Relaxed structures: P63/mmc La(0001) on P21/c ZrO2(110)

10 cells of La(0001) on 3 of ZrO2(110), with [1-210] along [1-10]; the film is strained by −2.3% and −2.4% in the plane and +3.2% along its normal. The learned potential PET-MAD placed the film on the substrate, for up to three pairs of terminations. DFT then relaxed up to 6 Å on each side of the interface, with the rest of the substrate held and the rest of the film rigid, and the same atoms of each slab alone.

The strained slab of P63/mmc La(0001) alone (La40), relaxed in r2SCAN+rVV10:
40
Lattice="-0.8306 7.2795 0 -15.9546 0 0 0 0 22.4" pbc="T T F"
La -12.178 0.696 6.935
La -5.937 1.436 6.894
La -15.601 2.137 6.898
La -12.585 4.336 6.94
La -6.359 5.056 6.885
La -16.017 5.792 6.898
La -9.247 2.872 6.978
La -2.89 3.603 6.981
La -9.628 6.531 6.982
La -3.323 7.235 6.997
La -14.409 0.428 9.669
La -11.461 2.616 9.737
La -5.183 3.351 9.677
La -14.821 4.063 9.654
La -11.889 6.261 9.738
La -5.6 6.986 9.663
La -8.084 1.14 9.755
La -1.783 1.882 9.784
La -8.51 4.792 9.752
La -2.188 5.513 9.78
La -0.84 0.162 12.865
La -10.496 0.89 12.865
La -4.197 1.618 12.865
La -13.853 2.346 12.865
La -7.554 3.074 12.865
La -1.256 3.802 12.865
La -10.911 4.53 12.865
La -4.613 5.258 12.865
La -14.268 5.986 12.865
La -7.97 6.714 12.865
La -14.703 0.405 15.734
La -8.404 1.133 15.734
La -2.105 1.86 15.734
La -11.761 2.588 15.734
La -5.462 3.316 15.734
La -15.118 4.044 15.734
La -8.819 4.772 15.734
La -2.52 5.5 15.734
La -12.176 6.228 15.734
La -5.878 6.956 15.734
